Relaxed structures: Cmce Bi2TeO6(010) on I-4 ZnAl2Se4(100)

2 cells of Bi2TeO6(010) on 1 of ZnAl2Se4(100), with [100] along [010]; the film is strained by +3.4% and +1.0% in the plane and −0.9% along its normal. The learned potential PET-MAD placed the film on the substrate, for up to three pairs of terminations. DFT then relaxed up to 6 Å on each side of the interface, with the rest of the substrate held and the rest of the film rigid, and the same atoms of each slab alone.

The interface (14 Al, 24 Bi, 72 O, 28 Se, 12 Te and 7 Zn atoms), relaxed in r2SCAN+rVV10:
157
Lattice="5.5429 0 0 0 10.8518 0 0 0 60.48" pbc="T T F"
Se 1.463 1.282 7.892
Se 4.113 4.137 8.003
Al 2.74 2.65 9.235
Zn 0.349 0.457 9.724
Al 5.171 4.981 9.824
Se 4.135 6.881 10.78
Se 1.454 9.416 10.834
Se 4.095 1.47 10.931
Se 1.417 3.954 10.898
Al 2.786 10.835 12.249
Zn 2.758 5.45 12.281
Al 0.011 8.152 12.262
Se 1.373 1.414 13.579
Se 4.231 3.991 13.631
Se 1.403 6.86 13.722
Se 4.083 9.417 13.666
Zn 0 0 15.034
Al 2.771 2.713 15.034
Al 0 5.426 15.034
Se 4.14 6.86 16.346
Se 1.312 3.991 16.438
Se 1.46 9.417 16.402
Se 4.175 1.435 16.494
Al 2.771 0 17.806
Zn 2.771 5.426 17.806
Al 0 8.139 17.806
Se 1.368 1.435 19.118
Se 4.231 3.991 19.174
Se 4.083 9.417 19.209
Se 1.403 6.86 19.265
Zn 0 0 20.577
Al 2.771 2.713 20.577
Al 0 5.426 20.577
Se 4.123 6.875 21.852
Se 1.421 9.351 21.912
Se 4.179 1.423 22.037
Se 1.315 4.006 21.989
Zn 2.805 5.433 23.349
Al 2.784 10.768 23.27
Al 5.486 8.117 23.366
Se 1.313 1.356 24.449
Se 1.479 6.985 24.753
Se 4.064 9.406 24.8
Se 4.192 4.373 24.964
Al 2.637 2.864 25.707
Zn 0.09 0.005 25.993
Al 1.083 5.972 26.854
Se 4.074 1.636 27.221
Se 1.165 3.643 27.382
O 2.854 0.3 27.625
O 0.294 10.068 27.777
O 5.315 6.488 27.902
O 2.435 6.551 27.889
Bi 3.865 9.528 28.633
Bi 3.738 5.102 28.684
Bi 0.848 0.791 29.237
Bi 1.033 7.241 29.668
O 4.529 0.101 29.929
O 1.837 9.956 30.168
O 1.764 5.286 30.29
O 4.45 6.562 30.292
O 2.699 3.022 31.504
O 5.537 3.485 31.499
O 2.736 8.126 31.618
O 0.029 8.536 31.569
Te 4.245 1.788 32.037
Te 1.524 4.446 32.06
Te 4.296 7.066 32.136
Te 1.65 9.81 32.095
O 0.593 0.516 32.169
O 3.129 5.574 32.611
O 0.375 6.021 32.555
O 3.202 10.834 32.551
O 4.27 2.16 33.89
O 1.501 3.936 33.888
O 4.27 7.585 33.89
O 1.501 9.362 33.888
Bi 1.506 1.782 34.919
Bi 4.279 4.312 34.919
Bi 1.506 7.207 34.919
Bi 4.279 9.738 34.919
O 0.118 0.339 36.195
O 2.887 0.329 36.197
O 0.116 3.041 36.163
O 2.89 3.047 36.164
O 0.118 5.765 36.195
O 2.887 5.755 36.197
O 0.116 8.467 36.163
O 2.89 8.473 36.164
Bi 4.272 1.605 37.439
Bi 1.499 4.489 37.441
Bi 4.272 7.031 37.439
Bi 1.499 9.914 37.441
O 1.507 1.225 38.469
O 4.269 4.869 38.468
O 1.507 6.651 38.469
O 4.269 10.295 38.468
O 0.105 3.045 39.798
O 2.885 3.055 39.793
O 0.105 8.471 39.798
O 2.885 8.481 39.793
Te 1.5 1.698 40.266
Te 4.273 4.409 40.266
Te 1.5 7.123 40.266
Te 4.273 9.835 40.266
O 0.125 0.331 40.744
O 2.887 0.344 40.734
O 0.125 5.757 40.744
O 2.887 5.77 40.734
O 1.499 2.16 42.062
O 4.273 3.936 42.06
O 1.499 7.585 42.062
O 4.273 9.362 42.06
Bi 4.277 1.782 43.091
Bi 1.507 4.312 43.091
Bi 4.277 7.207 43.091
Bi 1.507 9.738 43.091
O 0.119 3.047 44.336
O 2.888 3.041 44.335
O 0.119 8.473 44.336
O 2.888 8.467 44.335
O 0.116 0.329 44.368
O 2.89 0.339 44.367
O 0.116 5.755 44.368
O 2.89 5.765 44.367
Bi 1.501 1.605 45.611
Bi 4.271 4.489 45.613
Bi 1.501 7.031 45.611
Bi 4.271 9.914 45.613
O 4.278 1.225 46.641
O 1.497 4.869 46.64
O 4.278 6.651 46.641
O 1.497 10.295 46.64
O 2.737 2.914 47.947
O 2.737 8.34 47.947
O 5.507 3.183 47.951
O 5.507 8.609 47.951
Te 4.261 1.689 48.455
Te 1.488 4.404 48.454
Te 4.261 7.115 48.455
Te 1.488 9.829 48.454
O 3.003 0.186 48.977
O 0.232 0.482 48.98
O 3.003 5.612 48.977
O 0.232 5.908 48.98
O 4.155 2.265 50.255
O 1.384 3.826 50.253
O 4.155 7.691 50.255
O 1.384 9.252 50.253
Bi 1.8 2.036 51.518
Bi 4.571 4.06 51.509
Bi 1.8 7.462 51.518
Bi 4.571 9.486 51.509
O 0.165 2.726 52.564
O 2.938 3.375 52.565
O 0.165 8.152 52.564
O 2.938 8.801 52.565

The strained slab of Cmce Bi2TeO6(010) alone (24 Bi, 72 O and 12 Te atoms), relaxed in r2SCAN+rVV10:
108
Lattice="5.5429 0 0 0 10.8518 0 0 0 38.4" pbc="T T F"
O 2.95 0.048 6.924
O 0.178 0.636 6.924
O 2.949 5.47 6.924
O 0.178 6.06 6.924
Bi 1.795 1.356 7.968
Bi 4.566 4.75 7.966
Bi 1.795 6.78 7.967
Bi 4.566 10.178 7.966
O 4.151 1.127 9.23
O 1.38 4.976 9.229
O 4.152 6.552 9.23
O 1.38 10.402 9.229
O 0.219 2.907 10.509
O 2.99 3.195 10.508
O 0.218 8.334 10.509
O 2.991 8.621 10.509
Te 4.255 1.695 11.021
Te 1.484 4.408 11.019
Te 4.255 7.121 11.02
Te 1.484 9.834 11.019
O 5.511 0.214 11.52
O 2.74 0.463 11.519
O 5.511 5.639 11.52
O 2.74 5.889 11.519
O 4.263 2.163 12.824
O 1.494 3.939 12.822
O 4.263 7.588 12.824
O 1.494 9.365 12.822
Bi 1.498 1.784 13.853
Bi 4.271 4.316 13.853
Bi 1.498 7.21 13.853
Bi 4.271 9.741 13.853
O 0.111 0.342 15.129
O 2.88 0.332 15.13
O 0.109 3.044 15.097
O 2.882 3.05 15.098
O 0.111 5.768 15.129
O 2.88 5.758 15.13
O 0.109 8.47 15.097
O 2.882 8.476 15.098
Bi 4.265 1.608 16.373
Bi 1.492 4.492 16.375
Bi 4.265 7.034 16.373
Bi 1.492 9.917 16.375
O 1.499 1.228 17.403
O 4.261 4.872 17.402
O 1.499 6.654 17.403
O 4.261 10.298 17.402
O 0.098 3.048 18.732
O 2.878 3.058 18.727
O 0.098 8.474 18.732
O 2.878 8.484 18.727
Te 1.492 1.7 19.2
Te 4.265 4.412 19.2
Te 1.492 7.126 19.2
Te 4.265 9.838 19.2
O 0.117 0.334 19.677
O 2.879 0.347 19.668
O 0.117 5.76 19.677
O 2.879 5.773 19.668
O 1.491 2.163 20.996
O 4.265 3.939 20.994
O 1.491 7.588 20.996
O 4.265 9.365 20.994
Bi 4.27 1.784 22.024
Bi 1.5 4.316 22.025
Bi 4.27 7.21 22.024
Bi 1.5 9.741 22.025
O 0.108 0.332 23.302
O 2.882 0.342 23.301
O 0.111 3.05 23.27
O 2.88 3.044 23.269
O 0.108 5.758 23.302
O 2.882 5.768 23.301
O 0.111 8.476 23.27
O 2.88 8.47 23.269
Bi 1.493 1.608 24.545
Bi 4.263 4.492 24.546
Bi 1.493 7.034 24.545
Bi 4.263 9.917 24.546
O 4.271 1.228 25.575
O 1.49 4.872 25.574
O 4.271 6.654 25.575
O 1.49 10.298 25.574
O 2.73 2.917 26.88
O 5.5 3.186 26.885
O 2.73 8.343 26.88
O 5.5 8.612 26.885
Te 4.253 1.692 27.389
Te 1.481 4.407 27.388
Te 4.253 7.118 27.389
Te 1.481 9.833 27.388
O 2.996 0.189 27.911
O 0.225 0.485 27.914
O 2.996 5.615 27.911
O 0.225 5.911 27.914
O 4.147 2.268 29.189
O 1.377 3.829 29.187
O 4.147 7.694 29.189
O 1.377 9.255 29.187
Bi 4.563 4.063 30.443
Bi 4.563 9.489 30.443
Bi 1.792 2.039 30.452
Bi 1.792 7.465 30.452
O 0.158 2.729 31.498
O 2.931 3.378 31.498
O 0.158 8.155 31.498
O 2.931 8.804 31.498
